Relaxed surfaces of PtO2 (Pa-3)

Miller indices refer to the conventional cell with roughly a = 5.0 Å. A slab's termination, or an adsorbate's site, needn't be the most stable one. Unless it was free, the lattice is the bulk crystal's, which may come from another functional.

A (111) slab with OH added as an adsorbate (1 H, 25 O and 12 Pt atoms), relaxed in r2SCAN with the first 20 atoms held:
38
Lattice="6.9567 0 0 3.4783 6.0247 0 0 0 21.8558" pbc="T T F"
O 4.523 0.636 5.848
O 1.768 1.79 5.848
O 4.145 3.599 5.848
O 0 0 6.549
O 6.957 4.016 6.614
Pt 3.478 2.008 6.829
Pt 7.053 2 6.831
Pt 5.162 4.941 6.831
Pt 8.655 5.108 6.831
O 2.796 0.362 7.818
O 5.246 2.241 7.818
O 2.394 3.423 7.818
O 7.601 1.633 8.714
O 4.57 4.651 8.714
O 8.699 5.766 8.714
O 6.957 4.016 9.414
Pt 0 0 9.678
Pt 3.478 0 9.678
Pt 1.739 3.012 9.678
Pt 5.218 3.012 9.678
O 3.478 2.009 9.933
O 1.739 0.242 10.645
O 5.863 1.374 10.633
O 2.802 4.391 10.661
O 8.028 2.594 11.517
O 5.202 3.8 11.543
O 7.667 5.669 11.523
Pt 1.811 0.946 12.502
Pt 5.282 1.098 12.513
Pt 6.986 4.032 12.509
Pt 3.428 4.044 12.57
O 3.487 1.994 12.692
O 0.033 0.018 12.777
O 6.332 2.431 13.476
O 8.65 4.24 13.511
O 6.039 5.464 13.502
O 4.114 3.805 14.366
H 4.746 4.54 14.484

A (111) slab (24 O and 12 Pt atoms), relaxed in r2SCAN with the first 20 atoms held:
36
Lattice="6.9567 0 0 3.4783 6.0247 0 0 0 21.8558" pbc="T T F"
O 4.523 0.636 5.848
O 1.768 1.79 5.848
O 4.145 3.599 5.848
O 0 0 6.549
O 6.957 4.016 6.614
Pt 3.478 2.008 6.829
Pt 7.053 2 6.831
Pt 5.162 4.941 6.831
Pt 8.655 5.108 6.831
O 2.796 0.362 7.818
O 5.246 2.241 7.818
O 2.394 3.423 7.818
O 7.601 1.633 8.714
O 4.57 4.651 8.714
O 8.699 5.766 8.714
O 6.957 4.016 9.414
Pt 0 0 9.678
Pt 3.478 0 9.678
Pt 1.739 3.012 9.678
Pt 5.218 3.012 9.678
O 3.478 2.008 9.941
O 1.737 0.258 10.641
O 5.864 1.374 10.641
O 2.833 4.392 10.641
O 8.042 2.601 11.538
O 5.191 3.783 11.538
O 7.638 5.663 11.538
Pt 1.782 0.915 12.524
Pt 5.275 1.083 12.524
Pt 3.383 4.023 12.524
Pt 6.958 4.015 12.528
O 3.48 2.007 12.74
O 3.48 6.023 12.805
O 6.294 2.423 13.508
O 8.669 4.235 13.508
O 5.914 5.388 13.509

A (111) slab with O2H added as an adsorbate (1 H, 26 O and 12 Pt atoms), relaxed in r2SCAN with the first 20 atoms held:
39
Lattice="6.9567 0 0 3.4783 6.0247 0 0 0 21.8558" pbc="T T F"
O 4.523 0.636 5.848
O 1.768 1.79 5.848
O 4.145 3.599 5.848
O 0 0 6.549
O 6.957 4.016 6.614
Pt 3.478 2.008 6.829
Pt 7.053 2 6.831
Pt 5.162 4.941 6.831
Pt 8.655 5.108 6.831
O 2.796 0.362 7.818
O 5.246 2.241 7.818
O 2.394 3.423 7.818
O 7.601 1.633 8.714
O 4.57 4.651 8.714
O 8.699 5.766 8.714
O 6.957 4.016 9.414
Pt 0 0 9.678
Pt 3.478 0 9.678
Pt 1.739 3.012 9.678
Pt 5.218 3.012 9.678
O 3.483 2.011 9.934
O 1.735 0.315 10.618
O 2.81 4.408 10.648
O 5.894 1.404 10.672
O 8.043 2.607 11.538
O 5.202 3.876 11.498
O 7.643 5.636 11.545
Pt 1.78 0.918 12.516
Pt 3.47 3.983 12.523
Pt 6.919 3.991 12.509
Pt 5.254 1.031 12.57
O 3.481 2.007 12.69
O 3.495 5.989 12.801
O 6.26 2.456 13.523
O 5.915 5.388 13.507
O 8.687 3.963 13.56
H 8.738 4.649 14.283
O 4.628 0.72 14.461
O 8.739 5.934 15.201
